Relaxed point defects in Al3BC3 (P-3c1)

Each is one defect in a periodic cell, named by the atoms that it adds and removes. Nearby atoms may have rearranged, and its site needn't be the most stable one. Unless it was free, the lattice is the bulk crystal's, which may come from another functional.

One B vacancy (Al54B17C54, charge -2, atomic moments summing to 0.5 μB), relaxed in r2SCAN:
125
Lattice="8.8524 5.1109 0 0 10.2218 0 0 0 15.845" pbc="T T T"
B 5.901 3.406 0.09
B 2.955 5.113 0.11
B 2.951 8.519 0.096
B 5.896 10.226 0.109
B 8.85 15.328 0.111
C 5.893 6.802 1.284
C 2.951 11.917 1.284
C 8.847 11.922 1.283
C 2.955 5.107 1.542
C 2.945 8.512 1.531
C 5.891 10.219 1.542
C 5.896 13.621 1.526
C 8.847 15.315 1.543
C 8.847 8.511 1.611
Al 1.906 3.334 1.885
Al 4.96 5.174 1.939
Al 1.881 6.807 1.934
Al 7.832 6.895 1.886
Al 4.961 8.443 1.934
Al 7.955 10.202 1.885
Al 2 10.292 1.934
Al 4.83 11.926 1.939
Al 7.904 13.548 1.939
Al 2.945 5.087 3.723
Al 8.834 5.118 3.723
Al 8.848 8.512 3.738
Al 5.917 10.223 3.722
Al 2.947 8.513 3.754
Al 5.898 13.622 3.767
C 1.982 3.404 3.958
C 4.915 5.108 3.957
C 1.965 6.808 3.951
C 7.854 6.797 3.959
C 4.918 8.519 3.95
C 1.961 10.222 3.952
C 7.861 10.237 3.96
C 4.916 11.921 3.956
C 7.866 13.628 3.956
Al 2.945 1.709 4.207
Al 5.906 6.806 4.209
Al 8.842 11.916 4.208
Al 1.924 3.481 5.95
Al 7.818 10.145 5.95
Al 4.865 5.041 5.974
Al 2.046 6.803 5.969
Al 7.952 6.803 5.95
Al 4.879 8.588 5.969
Al 1.917 10.151 5.969
Al 4.997 11.909 5.974
Al 7.832 13.7 5.974
C 0 6.809 6.342
C 5.891 6.808 6.343
C 2.947 11.912 6.342
C 8.848 8.509 6.504
C 2.943 5.107 6.6
C 2.947 8.511 6.578
C 5.895 10.21 6.599
C 5.897 13.62 6.584
C 8.851 15.325 6.6
B 2.947 1.708 7.769
B 0.001 6.81 7.769
B 5.908 6.817 7.769
B 0 3.407 7.93
B 0.001 0.004 8.034
B 5.901 3.406 8.019
B 2.946 5.111 8.034
B 2.951 8.518 8.013
B 5.905 10.218 8.034
C 2.95 1.718 9.206
C 0.004 6.815 9.207
C 5.917 6.825 9.207
C 0.005 3.416 9.355
C 2.955 8.527 9.45
C 0.002 0.01 9.468
C 5.905 3.415 9.456
C 2.957 5.117 9.468
C 5.91 10.232 9.468
Al 1.036 1.77 9.89
Al 3.897 3.345 9.873
Al 0.909 5.127 9.89
Al 6.849 5.185 9.873
Al 4.025 6.818 9.869
Al 0.944 8.451 9.87
Al 6.92 8.45 9.891
Al 3.895 10.302 9.87
Al 6.97 11.928 9.873
Al 0.017 0.011 11.687
Al 5.907 3.414 11.71
Al 2.943 5.12 11.687
Al 2.957 8.527 11.693
Al 5.91 10.21 11.689
C 0.997 1.69 11.877
C 3.935 3.407 11.89
C 0.995 5.135 11.88
C 6.891 5.118 11.889
C 3.936 6.819 11.884
C 0.988 8.517 11.886
C 6.87 8.513 11.88
C 3.938 10.228 11.885
C 6.888 11.925 11.888
Al 0.006 3.415 12.084
Al 2.939 1.704 12.163
Al 0.012 6.812 12.163
Al 5.905 6.832 12.163
Al 3.968 3.484 13.909
Al 6.936 5.05 13.909
Al 3.855 6.815 13.906
Al 1.024 8.597 13.906
Al 3.984 10.157 13.906
Al 6.81 11.92 13.908
Al 0.894 1.724 13.953
Al 1.022 5.027 13.954
Al 6.949 8.594 13.954
C 0.006 3.414 14.228
C 0.005 6.837 14.27
C 5.894 6.814 14.271
C 2.967 11.926 14.27
C 5.906 3.413 14.502
C 2.968 5.126 14.523
C 2.956 8.526 14.507
C 0.003 10.216 14.523
C 5.894 10.236 14.521
B 0.001 6.818 15.694
B 5.898 6.811 15.695
B 2.956 11.922 15.695

One interstitial C atom (Al54B18C55, charge +2), loosely relaxed in r2SCAN:
127
Lattice="8.8524 5.1109 0 0 10.2218 0 0 0 15.845" pbc="T T T"
B 5.891 3.419 0.124
B 2.945 5.115 0.077
B 2.962 8.496 0.114
B 8.848 8.522 0.121
B 5.9 10.239 0.075
C 2.963 1.764 1.19
C 8.753 5.111 1.221
C 5.891 6.823 1.288
C 8.823 11.942 1.284
Al 1.875 10.341 1.431
C 2.933 5.12 1.521
C 5.893 10.239 1.518
C 5.885 3.413 1.562
C 2.929 8.53 1.555
C 8.838 8.514 1.559
Al 2.001 3.355 1.912
Al 4.936 5.193 1.923
Al 1.839 6.781 1.909
Al 7.806 6.756 1.912
Al 5.005 8.48 1.905
Al 7.889 10.307 1.925
Al 4.822 11.927 1.917
Al 7.927 13.629 1.909
C 1.813 10.459 3.356
Al 3.033 8.362 3.62
Al 5.891 3.412 3.704
Al 8.83 8.523 3.702
Al 2.948 5.111 3.768
Al 5.901 10.228 3.764
C 1.943 3.415 3.96
C 4.909 5.111 3.954
C 1.953 6.816 3.958
C 7.851 6.827 3.961
C 4.916 8.529 3.959
C 7.861 10.227 3.952
C 4.912 11.925 3.966
C 7.863 13.619 3.958
Al 5.874 6.804 4.224
Al 8.845 11.913 4.213
Al 3.039 1.881 4.33
Al 8.647 5.11 4.284
C 2.067 10.053 4.51
Al 1.867 3.523 6.008
Al 4.871 5.028 5.98
Al 2.045 6.817 6.004
Al 7.882 6.937 6.014
Al 4.873 8.578 6.008
Al 7.822 10.152 5.976
Al 5.044 11.915 6.014
Al 7.764 13.591 6.012
C 5.886 6.806 6.349
C 8.849 11.913 6.349
C 2.957 1.728 6.373
C 8.814 5.118 6.395
Al 2.02 10.115 6.436
C 5.883 3.397 6.618
C 2.938 5.104 6.566
C 8.833 8.542 6.627
C 5.897 10.208 6.576
C 2.997 8.435 6.726
B 2.974 1.756 7.808
B 8.798 5.123 7.841
B 0.001 6.814 7.784
B 5.887 6.814 7.783
B 2.946 5.12 8.005
B 5.901 10.22 8.016
B 5.896 3.405 8.057
B 8.839 8.538 8.066
B 2.994 8.446 8.155
C 2.951 1.709 9.231
C 0.004 6.832 9.214
C 5.903 6.82 9.214
C 0.006 0.01 9.263
C 2.952 5.127 9.437
C 5.905 10.232 9.446
C 5.907 3.417 9.481
C 8.85 8.532 9.488
C 2.948 8.531 9.563
Al 1.025 1.658 9.864
Al 3.89 3.37 9.87
Al 0.957 5.198 9.878
Al 6.906 5.189 9.865
Al 4.02 6.796 9.897
Al 0.9 8.51 9.88
Al 6.834 8.464 9.869
Al 3.917 10.297 9.895
Al 6.965 11.919 9.869
Al 0.002 3.415 11.647
Al 5.907 3.42 11.642
Al 2.947 5.119 11.729
Al 2.95 8.524 11.661
Al 5.909 10.232 11.718
C 0.988 1.711 11.853
C 3.942 3.422 11.869
C 0.981 5.113 11.89
C 6.876 5.124 11.863
C 3.933 6.815 11.9
C 0.977 8.515 11.873
C 6.887 8.525 11.881
C 3.942 10.225 11.889
C 6.884 11.935 11.881
Al 2.961 1.716 12.105
Al 8.849 5.12 12.056
Al 5.9 6.832 12.129
Al 8.848 11.926 12.124
Al 0.927 1.786 13.851
Al 3.987 3.487 13.873
Al 1.016 5.045 13.904
Al 6.839 5.042 13.868
Al 3.864 6.82 13.902
Al 1.058 8.529 13.868
Al 6.935 8.592 13.894
Al 3.978 10.161 13.882
Al 6.8 11.947 13.895
C -0.001 0.014 14.22
C 2.95 1.719 14.194
C 0.001 6.823 14.266
C 5.905 6.826 14.269
C 0.002 3.421 14.536
C 5.895 3.417 14.538
C 2.954 5.118 14.492
C 2.956 8.532 14.535
C 5.903 10.235 14.492
B 2.978 1.775 15.602
B 8.762 5.114 15.636
B 5.9 6.82 15.692
B 8.838 11.937 15.688

One interstitial C atom (Al54B18C55, charge +4), loosely relaxed in r2SCAN:
127
Lattice="8.8524 5.1109 0 0 10.2218 0 0 0 15.845" pbc="T T T"
B 2.947 5.111 0.08
B 2.984 8.483 0.103
B 8.845 8.529 0.108
B 0.013 10.207 0.125
B 5.901 13.614 0.129
C 2.928 1.73 1.229
C 5.927 6.771 1.269
C 5.896 10.199 1.295
C 8.837 11.892 1.263
C 2.938 5.108 1.53
C 2.984 8.492 1.552
C 8.835 8.533 1.552
C 0.041 10.192 1.589
C 5.884 13.576 1.584
Al 2.048 10.27 1.706
Al 4.852 11.83 1.674
Al 1.986 3.366 1.912
Al 4.927 5.183 1.9
Al 1.851 6.792 1.89
Al 7.803 6.832 1.896
Al 5.072 8.471 1.878
Al 7.809 10.306 1.906
Al 7.933 13.501 1.896
Al 5.934 3.457 3.637
Al 3.083 8.341 3.618
Al 8.731 5.1 3.68
Al 2.95 5.17 3.729
Al 8.792 8.559 3.679
C 3.661 10.737 3.803
C 1.95 6.847 3.946
C 7.915 6.814 3.948
C 4.987 8.414 3.94
C 2.391 10.294 3.913
C 4.658 11.636 3.888
C 7.862 13.606 3.936
C 1.862 3.58 3.991
C 4.903 5.052 3.955
C 7.853 10.258 3.955
Al 5.951 6.716 4.237
Al 0.006 6.812 4.221
Al 5.984 10.04 4.238
Al 2.719 2.053 4.495
Al 4.859 5.013 5.999
Al 7.979 6.829 5.99
Al 2.045 6.861 5.992
Al 4.847 8.435 6.007
Al 7.91 10.187 6.011
Al 7.828 13.687 5.979
Al 1.803 3.701 6.097
Al 1.985 10.153 6.2
Al 4.934 11.932 6.222
C 5.932 6.749 6.343
C 0.007 6.834 6.343
C 2.902 1.775 6.399
C 5.876 10.185 6.352
C 0.039 10.214 6.523
C 2.955 5.188 6.613
C 2.971 8.523 6.621
C 8.797 8.543 6.645
C 5.893 13.592 6.574
B 2.903 1.777 7.846
B 0.009 6.825 7.784
B 5.922 6.78 7.784
B 5.906 10.178 7.81
B 0.021 10.216 7.981
B 5.903 13.613 8.032
B 2.958 5.16 8.055
B 2.973 8.508 8.07
B 8.816 8.534 8.088
C 0.001 6.812 9.209
C 5.909 6.822 9.209
C 5.908 10.22 9.227
C 2.958 11.928 9.25
C 0.007 10.223 9.408
C 2.957 5.116 9.476
C 2.959 8.521 9.487
C 8.85 8.523 9.503
C 5.907 13.628 9.453
Al 1.044 1.696 9.883
Al 3.901 3.365 9.882
Al 0.953 5.183 9.882
Al 6.859 5.182 9.86
Al 4.024 6.806 9.881
Al 0.94 8.451 9.87
Al 6.807 8.505 9.869
Al 3.98 10.279 9.87
Al 6.94 11.856 9.856
Al 5.916 13.62 11.647
Al 2.953 5.113 11.715
Al 2.957 8.52 11.657
Al 8.848 8.519 11.658
Al 0.004 10.213 11.715
C 0.975 1.694 11.882
C 3.949 3.409 11.879
C 0.985 5.104 11.882
C 6.892 5.1 11.877
C 3.938 6.813 11.882
C 0.989 8.517 11.883
C 6.882 8.51 11.87
C 3.936 10.223 11.863
C 6.892 11.918 11.864
Al 5.905 10.218 12.047
Al 2.951 1.712 12.104
Al 0.01 6.812 12.118
Al 5.903 6.808 12.118
Al 0.898 1.709 13.886
Al 3.983 3.482 13.878
Al 1.026 5.035 13.885
Al 6.927 5.04 13.895
Al 3.859 6.812 13.884
Al 6.971 8.52 13.874
Al 1.027 8.577 13.895
Al 3.907 10.146 13.865
Al 6.845 11.991 13.873
C 2.95 1.709 14.219
C 0.008 6.818 14.249
C 5.909 6.807 14.252
C 5.906 10.225 14.273
C 0.012 3.407 14.528
C 2.955 5.111 14.501
C 2.954 8.514 14.529
C 0.004 10.222 14.549
C 5.905 3.416 14.554
B 2.924 1.74 15.626
B 5.919 6.787 15.668
B 5.913 10.198 15.694
B 8.847 11.909 15.664

One interstitial C atom (Al54B18C55, charge -2), loosely relaxed in r2SCAN:
127
Lattice="8.8524 5.1109 0 0 10.2218 0 0 0 15.845" pbc="T T T"
B 3.298 11.506 0.037
B 8.828 8.522 0.149
B 3.291 8.93 0.176
C 4.287 10.215 0.25
B 5.9 13.623 0.162
C 2.823 5.149 1.331
C 8.735 5.138 1.34
C 5.778 6.835 1.331
C 5.645 10.247 1.305
C 8.674 11.935 1.332
C 2.805 1.775 1.426
C 5.778 3.443 1.586
C 2.806 8.505 1.577
C 8.659 8.567 1.566
Al 1.909 3.45 1.899
Al 4.754 5.213 1.934
Al 1.806 6.807 1.895
Al 7.704 6.766 1.938
Al 7.608 10.323 1.908
Al 7.836 13.664 1.938
Al 4.853 8.507 1.99
Al 1.831 10.3 1.953
Al 4.738 11.924 1.997
Al 5.794 3.446 3.709
Al 2.828 8.544 3.656
Al 8.719 8.563 3.665
C 1.829 3.451 3.946
C 7.722 10.258 3.945
Al 2.823 1.733 3.975
C 4.799 5.144 3.965
C 1.842 6.843 3.958
C 7.756 6.848 3.965
C 4.799 8.535 3.998
C 1.845 10.243 3.985
C 4.809 11.976 3.993
C 7.756 13.662 3.965
Al 2.821 5.142 4.109
Al 8.734 11.946 4.118
Al 8.746 5.139 4.154
Al 5.791 6.84 4.187
Al 5.76 10.251 4.185
Al 1.782 3.419 5.955
Al 4.831 5.066 5.984
Al 1.889 6.904 5.966
Al 7.806 6.909 5.984
Al 4.713 8.537 5.995
Al 1.914 10.203 5.974
Al 7.79 10.184 5.97
Al 4.804 12.032 5.986
Al 7.682 13.649 5.984
C 2.821 1.738 6.419
C 2.828 5.131 6.398
C 8.733 5.134 6.396
C 5.789 6.83 6.395
C 5.768 10.249 6.38
C 8.727 11.943 6.396
C 5.785 3.433 6.648
C 2.823 8.539 6.647
C 8.734 8.547 6.641
B 2.936 1.715 7.847
B 2.94 5.106 7.832
B 8.847 5.113 7.828
B 5.894 6.805 7.828
B 5.899 10.225 7.81
B 8.85 11.923 7.829
B 0.006 3.408 8.077
B 5.888 3.417 8.084
B 2.937 8.511 8.081
C 6.029 10.199 9.233
C 3.056 5.084 9.26
C 0.115 6.794 9.257
C 6.002 6.786 9.255
C 0.105 10.201 9.257
C 3.06 11.903 9.269
C 0.126 3.378 9.497
C 3.056 8.487 9.498
C 6 13.616 9.505
Al 1.145 1.59 9.896
Al 3.936 3.376 9.9
Al 1.132 5.157 9.88
Al 7.031 5.16 9.885
Al 4.066 6.718 9.884
Al 1.006 8.502 9.885
Al 6.91 8.489 9.863
Al 4.088 10.267 9.863
Al 7.031 11.836 9.864
Al 0.123 3.364 11.626
Al 6.003 13.603 11.636
Al 3.07 8.51 11.658
C 4.067 10.191 11.831
C 1.106 1.666 11.91
C 4.041 3.37 11.914
C 1.091 5.081 11.898
C 6.987 5.082 11.902
C 4.038 6.784 11.897
C 1.096 8.5 11.895
C 7.011 8.468 11.858
C 7.01 11.914 11.865
Al 3.068 5.079 12.135
Al 0.12 6.803 12.092
Al 6.002 6.792 12.11
Al 0.11 10.201 12.137
Al 6.029 10.193 12.105
Al 3.083 11.866 12.159
Al 1.048 5.02 13.919
Al 6.944 5.018 13.922
Al 3.972 6.908 13.931
Al 1.219 8.484 13.94
Al 7.124 8.498 13.872
Al 4.072 10.115 13.875
Al 6.982 11.957 13.883
Al 1.131 1.743 13.964
Al 4.088 3.324 13.96
C 6.163 10.189 14.168
C 3.067 5.088 14.319
C 0.128 6.796 14.322
C 6.025 6.804 14.315
C 0.109 10.197 14.324
C 3.087 11.865 14.363
C 3.066 8.518 14.545
C 0.143 3.372 14.574
C 6.021 13.592 14.578
B 5.674 10.203 15.558
B 2.947 5.121 15.747
B 5.897 6.826 15.743
B 8.826 11.925 15.747
B 0.001 10.221 15.754

One interstitial C atom (Al54B18C55, charge -4), loosely relaxed in r2SCAN:
127
Lattice="8.8524 5.1109 0 0 10.2218 0 0 0 15.845" pbc="T T T"
B 3.15 8.875 0
B 5.452 10.231 0.027
B 0.005 0.007 0.104
B 5.906 3.424 0.131
B 0.01 3.404 0.152
C 0.032 6.844 1.298
C 5.923 6.853 1.305
C 2.931 1.876 1.383
C 2.977 5.158 1.393
C 0.044 0.039 1.536
C 2.918 8.433 1.506
C 6.016 10.278 1.5
C 0.022 3.45 1.581
C 5.933 3.465 1.559
Al 2.047 3.47 1.946
Al 4.913 5.231 1.941
Al 1.94 6.796 1.917
Al 7.815 6.853 1.939
Al 4.931 8.564 1.855
Al 2.157 10.312 1.853
Al 7.919 10.332 1.92
Al 4.843 11.911 1.897
Al 7.95 13.594 1.931
Al 2.969 8.533 3.633
Al 5.924 3.436 3.694
Al 0.024 3.451 3.724
Al 0.064 10.255 3.71
Al 5.928 10.257 3.676
C 4.941 8.551 3.924
C 2.007 10.249 3.94
C 4.954 11.974 3.948
Al 2.977 1.74 4.044
C 1.98 3.46 3.981
Al 2.966 5.15 4.05
C 4.945 5.15 3.963
C 1.978 6.84 3.967
C 7.902 6.845 3.958
C 7.902 10.258 3.966
C 7.901 13.671 3.953
Al 0.021 6.84 4.209
Al 5.923 6.866 4.181
Al 4.889 8.634 5.916
Al 1.971 10.2 5.935
Al 5.003 11.96 5.936
Al 1.929 3.442 5.98
Al 4.963 5.071 5.98
Al 7.976 6.838 5.977
Al 2.047 6.898 5.964
Al 7.848 10.178 5.961
Al 7.853 13.738 5.975
C 2.979 1.73 6.365
C 0.014 6.853 6.375
C 5.931 6.851 6.357
C 2.982 5.141 6.453
C 2.981 8.561 6.539
C 5.918 10.255 6.505
C 0.032 0.029 6.595
C 0.012 3.429 6.627
C 5.933 3.43 6.615
B 5.895 6.832 7.79
B 2.961 11.916 7.796
B 8.849 11.926 7.807
B 2.955 5.115 7.891
B 5.894 10.219 7.931
B 2.957 8.521 7.969
B 0.012 10.216 8.03
B 8.842 8.517 8.064
B 5.906 13.62 8.052
C 5.865 6.799 9.227
C 2.943 11.887 9.23
C 8.832 11.891 9.244
C 2.929 5.085 9.324
C 2.93 8.479 9.39
C 5.876 10.189 9.354
C 8.826 8.494 9.496
C 5.879 13.595 9.483
C 8.836 15.297 9.465
Al 1.06 1.659 9.889
Al 3.837 3.347 9.888
Al 0.985 5.15 9.882
Al 6.824 5.158 9.877
Al 3.927 6.791 9.901
Al 0.989 8.415 9.906
Al 6.768 8.486 9.911
Al 3.911 10.202 9.917
Al 6.908 11.818 9.91
Al 8.823 8.474 11.662
Al 5.878 13.589 11.676
Al 8.832 15.298 11.733
C 0.956 1.664 11.891
C 3.918 3.367 11.892
C 0.957 5.072 11.9
C 6.858 5.077 11.892
C 3.92 6.766 11.904
C 0.946 8.48 11.904
C 6.865 8.478 11.913
C 3.905 10.188 11.878
C 6.862 11.895 11.91
Al 2.94 5.068 12.015
Al 2.934 8.496 12.086
Al 5.881 6.788 12.166
Al 5.857 10.191 12.169
Al 2.934 11.877 12.222
Al 8.82 11.897 12.154
Al 0.93 1.698 13.938
Al 3.941 3.357 13.942
Al 0.945 4.993 13.922
Al 6.903 5.004 13.914
Al 3.844 6.789 13.941
Al 0.971 8.526 13.939
Al 3.903 10.158 13.941
Al 6.948 8.546 13.95
Al 6.811 11.908 13.953
C 2.866 1.762 14.287
C 5.889 6.77 14.292
C 8.825 11.886 14.291
C 2.926 5.057 14.374
C 2.854 8.385 14.368
C 5.99 10.194 14.362
C 5.883 13.609 14.544
C 8.821 15.306 14.516
C 8.84 8.471 14.571
B 0.005 6.808 15.713
B 5.909 6.808 15.718
B 2.95 5.104 15.806
C 3.913 10.209 15.837
B 3.163 11.565 15.779

One interstitial C atom (Al54B18C55, charge +1, atomic moments summing to 0.6 μB), loosely relaxed in r2SCAN:
127
Lattice="8.8524 5.1109 0 0 10.2218 0 0 0 15.845" pbc="T T T"
B 5.896 3.414 0.125
B 2.951 5.111 0.077
B 2.957 8.495 0.127
B 8.851 8.517 0.125
B 5.894 10.236 0.07
C 2.976 1.775 1.181
C 8.759 5.109 1.226
C 5.895 6.821 1.29
C 8.825 11.934 1.289
C 2.945 5.117 1.517
C 5.89 10.235 1.511
Al 1.886 10.352 1.532
C 5.896 3.408 1.561
C 2.924 8.526 1.565
C 8.842 8.51 1.561
Al 2.007 3.351 1.933
Al 4.947 5.188 1.927
Al 1.846 6.778 1.921
Al 7.813 6.751 1.926
Al 4.994 8.476 1.916
Al 7.882 10.302 1.934
Al 4.819 11.925 1.923
Al 7.939 13.634 1.919
C 1.758 10.7 3.425
Al 5.898 3.411 3.708
Al 3.028 8.336 3.659
Al 8.832 8.53 3.713
Al 2.953 5.106 3.763
Al 5.88 10.226 3.783
C 1.941 3.459 3.974
C 4.913 5.113 3.957
C 1.956 6.774 3.959
C 7.844 6.835 3.966
C 4.931 8.507 3.959
C 7.845 10.235 3.955
C 4.891 11.934 3.961
C 7.876 13.632 3.958
Al -0.001 6.804 4.211
Al 5.888 6.801 4.226
Al 2.971 1.854 4.294
Al 8.722 5.131 4.258
C 2.11 9.889 4.396
Al 1.875 3.529 6.002
Al 4.874 5.03 5.982
Al 2.048 6.808 5.999
Al 7.891 6.926 6.004
Al 4.87 8.573 6.001
Al 7.816 10.16 5.974
Al 5.008 11.924 5.995
Al 7.774 13.607 5.998
Al 2.029 10.099 6.326
C 2.938 1.724 6.362
C 8.824 5.118 6.396
C 5.892 6.805 6.357
C 8.849 11.916 6.352
C 2.948 5.106 6.584
C 8.83 8.547 6.623
C 5.885 10.216 6.566
C 5.885 13.616 6.61
C 3.002 8.427 6.725
B 2.955 1.747 7.794
B 8.813 5.121 7.838
B 0.001 6.816 7.785
B 5.889 6.815 7.789
B 5.896 3.404 8.048
B 2.951 5.121 8.018
B 5.893 10.224 8.003
B 2.991 8.45 8.149
B 8.837 8.541 8.059
C 2.946 1.71 9.224
C 0.003 6.832 9.217
C 5.902 6.823 9.221
C 0 0.009 9.265
C 5.901 10.232 9.436
C 5.905 3.417 9.475
C 2.951 5.127 9.451
C 8.847 8.533 9.484
C 2.947 8.532 9.561
Al 1.023 1.653 9.858
Al 3.886 3.362 9.864
Al 0.954 5.196 9.877
Al 6.909 5.189 9.863
Al 4.017 6.802 9.896
Al 0.901 8.515 9.877
Al 6.832 8.468 9.866
Al 3.911 10.301 9.888
Al 6.961 11.917 9.864
Al 0.001 3.418 11.638
Al 5.905 3.424 11.636
Al 2.95 5.118 11.719
Al 2.947 8.527 11.657
Al 5.905 10.231 11.728
C 0.981 1.714 11.852
C 3.941 3.417 11.867
C 0.982 5.116 11.891
C 6.877 5.125 11.865
C 3.931 6.818 11.9
C 0.975 8.513 11.874
C 6.886 8.523 11.882
C 3.941 10.227 11.887
C 6.881 11.936 11.879
Al 2.955 1.714 12.108
Al 8.851 5.119 12.059
Al 5.897 6.83 12.133
Al 8.845 11.927 12.132
Al 0.931 1.783 13.854
Al 3.984 3.484 13.873
Al 1.015 5.044 13.907
Al 6.842 5.04 13.874
Al 3.86 6.823 13.904
Al 1.062 8.531 13.875
Al 6.935 8.589 13.898
Al 3.968 10.156 13.885
Al 6.802 11.945 13.897
C 0 0.015 14.224
C 2.95 1.718 14.189
C 0.001 6.823 14.271
C 5.904 6.824 14.271
C 0.002 3.418 14.537
C 5.895 3.412 14.536
C 2.951 5.117 14.49
C 2.955 8.528 14.541
C 5.899 10.234 14.484
B 2.982 1.773 15.601
B 8.777 5.115 15.645
B 5.902 6.818 15.697
B 8.839 11.932 15.696

One interstitial C atom (Al54B18C55, charge +3, atomic moments summing to 0.5 μB), loosely relaxed in r2SCAN:
127
Lattice="8.8524 5.1109 0 0 10.2218 0 0 0 15.845" pbc="T T T"
B 2.95 5.109 0.087
B 2.981 8.488 0.106
B 8.848 8.525 0.114
B 0.025 10.208 0.123
B 5.896 13.602 0.135
C 2.922 1.744 1.224
C 5.926 6.77 1.277
C 5.898 10.195 1.308
C 8.837 11.899 1.27
C 2.942 5.11 1.535
C 2.981 8.493 1.55
C 8.835 8.529 1.556
C 0.049 10.195 1.58
C 5.88 13.568 1.584
Al 2.068 10.28 1.764
Al 4.836 11.809 1.752
Al 1.99 3.366 1.927
Al 4.935 5.173 1.914
Al 1.858 6.796 1.901
Al 7.806 6.819 1.909
Al 5.058 8.47 1.893
Al 7.815 10.304 1.911
Al 7.927 13.518 1.908
Al 3.062 8.393 3.63
C 3.662 10.692 3.609
Al 5.907 3.416 3.651
Al 8.811 5.101 3.694
Al 2.949 5.163 3.745
Al 8.8 8.554 3.694
C 1.956 6.852 3.947
C 4.986 8.412 3.943
C 2.316 10.316 3.944
C 4.651 11.683 3.923
C 7.864 13.616 3.938
C 1.878 3.551 3.996
C 4.907 5.052 3.958
C 7.922 6.805 3.95
C 7.851 10.257 3.953
Al 5.956 6.715 4.232
Al 0.006 6.817 4.216
Al 5.956 10.076 4.193
Al 2.758 2.004 4.492
Al 4.863 5.015 5.995
Al 7.977 6.824 5.987
Al 2.044 6.864 5.985
Al 4.85 8.45 5.991
Al 7.895 10.185 5.997
Al 7.824 13.695 5.973
Al 1.816 3.672 6.083
Al 1.971 10.169 6.133
Al 4.923 11.954 6.134
C 0.003 6.832 6.342
C 5.929 6.756 6.345
C 5.868 10.202 6.344
C 2.895 1.784 6.411
C 0.03 10.214 6.537
C 2.951 5.185 6.608
C 2.965 8.536 6.607
C 8.797 8.544 6.638
C 5.894 13.598 6.578
B 0.006 6.823 7.78
B 5.92 6.784 7.782
B 5.895 10.196 7.799
B 2.911 1.767 7.851
B 2.956 5.156 8.048
B 0.018 10.214 7.989
B 5.904 13.611 8.03
B 2.968 8.519 8.054
B 8.818 8.534 8.079
C 0.001 6.811 9.208
C 5.91 6.822 9.211
C 5.909 10.22 9.222
C 2.96 11.926 9.26
C 0.006 10.221 9.419
C -0.001 3.41 9.497
C 2.957 5.114 9.472
C 2.961 8.519 9.475
C 5.909 13.626 9.455
Al 1.048 1.693 9.882
Al 3.904 3.36 9.881
Al 0.952 5.182 9.879
Al 6.858 5.181 9.862
Al 4.023 6.806 9.876
Al 0.942 8.45 9.867
Al 6.807 8.509 9.866
Al 3.982 10.279 9.866
Al 6.938 11.854 9.853
Al 5.914 13.622 11.646
Al 2.957 5.114 11.712
Al 2.956 8.52 11.656
Al 8.846 8.518 11.656
Al 0.007 10.214 11.711
C 0.975 1.697 11.882
C 3.948 3.407 11.881
C 0.989 5.101 11.883
C 6.895 5.097 11.881
C 3.938 6.815 11.882
C 0.988 8.513 11.883
C 6.88 8.508 11.872
C 3.941 10.218 11.863
C 6.893 11.92 11.866
Al 2.952 1.707 12.105
Al 0.01 6.807 12.122
Al 5.904 6.803 12.122
Al 5.909 10.219 12.053
Al 0.9 1.706 13.889
Al 3.986 3.48 13.883
Al 1.027 5.033 13.891
Al 6.929 5.036 13.901
Al 3.859 6.812 13.889
Al 6.972 8.52 13.881
Al 1.03 8.579 13.898
Al 3.908 10.145 13.87
Al 6.844 11.988 13.881
C 2.953 1.707 14.217
C 0.009 6.818 14.255
C 5.91 6.807 14.258
C 5.906 10.223 14.285
C 0.014 3.405 14.532
C 2.957 5.11 14.506
C 2.954 8.513 14.528
C 0.006 10.221 14.543
C 5.906 3.413 14.556
B 2.926 1.741 15.627
B 5.919 6.785 15.678
B 5.909 10.199 15.71
B 8.849 11.913 15.673
